Relaxed crystal structures

K2TaBr6 (I4/mmm), relaxed in r2SCAN+rVV10:
{"group": "I4/mmm", "cell": {"a": 7.593, "c": 9.732}, "sites": [["K", "4d", 0, 0.5, 0.25], ["Ta", "2a", 0, 0, 0], ["Br", "4e", 0, 0, 0.2583], ["Br", "8h", 0.241, 0.241, 0]]}

K3TaMn2As4 (Cm), relaxed in r2SCAN+rVV10:
{"group": "Cm", "cell": {"a": 8.655, "b": 9.118, "c": 7.184, "beta": 107.94}, "sites": [["Ta", "2a", 0, 0, 0], ["Mn", "4b", 0.2486, 0.2582, 0.004], ["As", "2a", 0.2893, 0, 0.1898], ["As", "2a", 0.8238, 0, 0.2106], ["As", "4b", 0.9502, 0.2271, 0.8018], ["K", "4b", 0.1027, 0.304, 0.4167], ["K", "2a", 0.2093, 0, 0.6362]]}

KIrTaO6 (Imm2), relaxed in r2SCAN+rVV10:
{"group": "Imm2", "cell": {"a": 7.146, "b": 7.314, "c": 10.349}, "sites": [["K", "2a", 0, 0, 0], ["K", "2b", 0, 0.5, 0.2503], ["Ir", "4c", 0.2485, 0, 0.335], ["Ta", "4d", 0, 0.253, 0.5897], ["O", "2a", 0, 0, 0.266], ["O", "2a", 0, 0, 0.6462], ["O", "2b", 0, 0.5, 0.5156], ["O", "2b", 0, 0.5, 0.891], ["O", "8e", 0.1907, 0.1856, 0.4534], ["O", "8e", 0.2011, 0.3142, 0.7063]]}

K2OsTaO6 (Imma), relaxed in r2SCAN+rVV10:
{"group": "Imma", "cell": {"a": 7.42, "b": 7.343, "c": 10.485}, "sites": [["Os", "4a", 0, 0, 0], ["Ta", "4c", 0.25, 0.25, 0.25], ["K", "4b", 0, 0, 0.5], ["K", "4d", 0.25, 0.25, 0.75], ["O", "4e", 0, 0.25, 0.9401], ["O", "4e", 0, 0.25, 0.3166], ["O", "16j", 0.187, 0.0571, 0.1258]]}

KFeTaN3 (Cc), relaxed in r2SCAN+rVV10:
{"group": "Cc", "cell": {"a": 10.454, "b": 6.185, "c": 5.554, "beta": 88.86}, "sites": [["K", "4a", 0, 0.6636, 0.26], ["Ta", "4a", 0.1809, 0.1532, 0.2683], ["Fe", "4a", 0.8271, 0.1415, 0.2728], ["N", "4a", 0.2288, 0.1214, 0.6098], ["N", "4a", 0.7728, 0.1122, 0.6044], ["N", "4a", 0.0051, 0.2003, 0.2502]]}

KMn2Ta2N5 (Cmc21), relaxed in r2SCAN+rVV10:
{"group": "Cmc2_1", "cell": {"a": 16.946, "b": 6.22, "c": 5.539}, "sites": [["K", "4a", 0, 0.6565, 0.26], ["Ta", "8b", 0.1098, 0.1524, 0.2761], ["Mn", "8b", 0.2086, 0.6623, 0.2726], ["N", "4a", 0, 0.2369, 0.2318], ["N", "8b", 0.1262, 0.1258, 0.6227], ["N", "8b", 0.1888, 0.6536, 0.6531]]}

KFe2TaSe4 (Cm), relaxed in r2SCAN+rVV10:
{"group": "Cm", "cell": {"a": 8.136, "b": 7.865, "c": 7.438, "beta": 105.58}, "sites": [["Ta", "2a", 0, 0, 0], ["Fe", "4b", 0.2493, 0.2503, -0.0028], ["Se", "2a", 0.2918, 0, 0.2013], ["Se", "2a", 0.8067, 0, 0.202], ["Se", "4b", 0.9499, 0.2548, 0.8023], ["K", "2a", 0.633, 0, 0.5427]]}

K3TaMn2P4 (Cm), relaxed in r2SCAN+rVV10:
{"group": "Cm", "cell": {"a": 8.414, "b": 8.915, "c": 7.024, "beta": 108.03}, "sites": [["Ta", "2a", 0, 0, 0], ["Mn", "4b", 0.2491, 0.2573, 0.0058], ["P", "2a", 0.2873, 0, 0.1845], ["P", "2a", 0.8213, 0, 0.2014], ["P", "4b", 0.9524, 0.2272, 0.8117], ["K", "4b", 0.1049, 0.3073, 0.4226], ["K", "2a", 0.2114, 0, 0.634]]}
